Relaxed crystal structures

RbTl3V2O7 (P3m1), relaxed in r2SCAN:
{"group": "P3m1", "cell": {"a": 5.964, "c": 7.818}, "sites": [["O", "1a", 0, 0, 0], ["V", "1a", 0, 0, 0.2306], ["V", "1a", 0, 0, 0.7701], ["O", "3d", 0.1551, 0.8449, 0.2992], ["O", "3d", 0.8446, 0.1554, 0.702], ["Tl", "1b", "1/3", "2/3", 0.0932], ["Tl", "1c", "2/3", "1/3", 0.9147], ["Rb", "1b", "1/3", "2/3", 0.5903], ["Tl", "1c", "2/3", "1/3", 0.4199]]}

KTl3V2O7 (P3), relaxed in r2SCAN:
{"group": "P3", "cell": {"a": 5.917, "c": 7.716}, "sites": [["O", "1a", 0, 0, 0], ["V", "1a", 0, 0, 0.2336], ["V", "1a", 0, 0, 0.7669], ["O", "3d", 0.162, 0.8495, 0.3033], ["O", "3d", 0.8141, 0.1258, 0.6986], ["Tl", "1b", "1/3", "2/3", 0.0899], ["Tl", "1c", "2/3", "1/3", 0.9151], ["K", "1b", "1/3", "2/3", 0.5793], ["Tl", "1c", "2/3", "1/3", 0.4194]]}

Na2Tl2V2O7 (P-3), relaxed in r2SCAN:
{"group": "P-3", "cell": {"a": 5.578, "c": 7.418}, "sites": [["O", "1a", 0, 0, 0], ["V", "2c", 0, 0, 0.2451], ["O", "6g", 0.2699, 0.9652, 0.3135], ["Tl", "2d", "1/3", "2/3", 0.0813], ["Na", "2d", "1/3", "2/3", 0.5374]]}

KNaTl2V2O7 (P3), relaxed in r2SCAN:
{"group": "P3", "cell": {"a": 5.736, "c": 7.582}, "sites": [["O", "1a", 0, 0, 0], ["V", "1a", 0, 0, 0.2389], ["V", "1a", 0, 0, 0.7613], ["O", "3d", 0.2036, 0.8865, 0.3102], ["O", "3d", 0.7356, 0.0323, 0.6954], ["Tl", "1b", "1/3", "2/3", 0.0759], ["Tl", "1c", "2/3", "1/3", 0.9051], ["Na", "1b", "1/3", "2/3", 0.5426], ["K", "1c", "2/3", "1/3", 0.4296]]}

RbNaTl2V2O7 (P3), relaxed in r2SCAN:
{"group": "P3", "cell": {"a": 5.786, "c": 7.683}, "sites": [["O", "1a", 0, 0, 0], ["V", "1a", 0, 0, 0.2354], ["V", "1a", 0, 0, 0.7645], ["O", "3d", 0.1699, 0.8522, 0.3069], ["O", "3d", 0.7347, 0.0268, 0.6995], ["Tl", "1b", "1/3", "2/3", 0.0747], ["Tl", "1c", "2/3", "1/3", 0.9], ["Na", "1b", "1/3", "2/3", 0.5424], ["Rb", "1c", "2/3", "1/3", 0.4191]]}

RbTl3V2O7 (P-3m1), relaxed in r2SCAN:
{"group": "P-3m1", "cell": {"a": 5.959, "c": 15.667}, "sites": [["O", "2c", 0, 0, 0.2536], ["V", "2c", 0, 0, 0.3682], ["V", "2c", 0, 0, 0.1384], ["O", "6i", 0.1556, 0.8444, 0.4021], ["O", "6i", 0.845, 0.155, 0.1041], ["Tl", "2d", "1/3", "2/3", 0.2973], ["Tl", "2d", "1/3", "2/3", 0.7911], ["Tl", "2d", "1/3", "2/3", 0.5391], ["Rb", "2d", "1/3", "2/3", 0.0442]]}

RbTl3V2O7 (P3m1), relaxed in r2SCAN:
{"group": "P3m1", "cell": {"a": 6.033, "c": 7.725}, "sites": [["O", "1a", 0, 0, 0], ["V", "1a", 0, 0, 0.238], ["V", "1a", 0, 0, 0.7691], ["O", "3d", 0.153, 0.847, 0.3053], ["O", "3d", 0.8455, 0.1545, 0.7024], ["Rb", "1b", "1/3", "2/3", 0.0445], ["Tl", "1c", "2/3", "1/3", 0.9008], ["Tl", "1b", "1/3", "2/3", 0.5432], ["Tl", "1c", "2/3", "1/3", 0.4172]]}
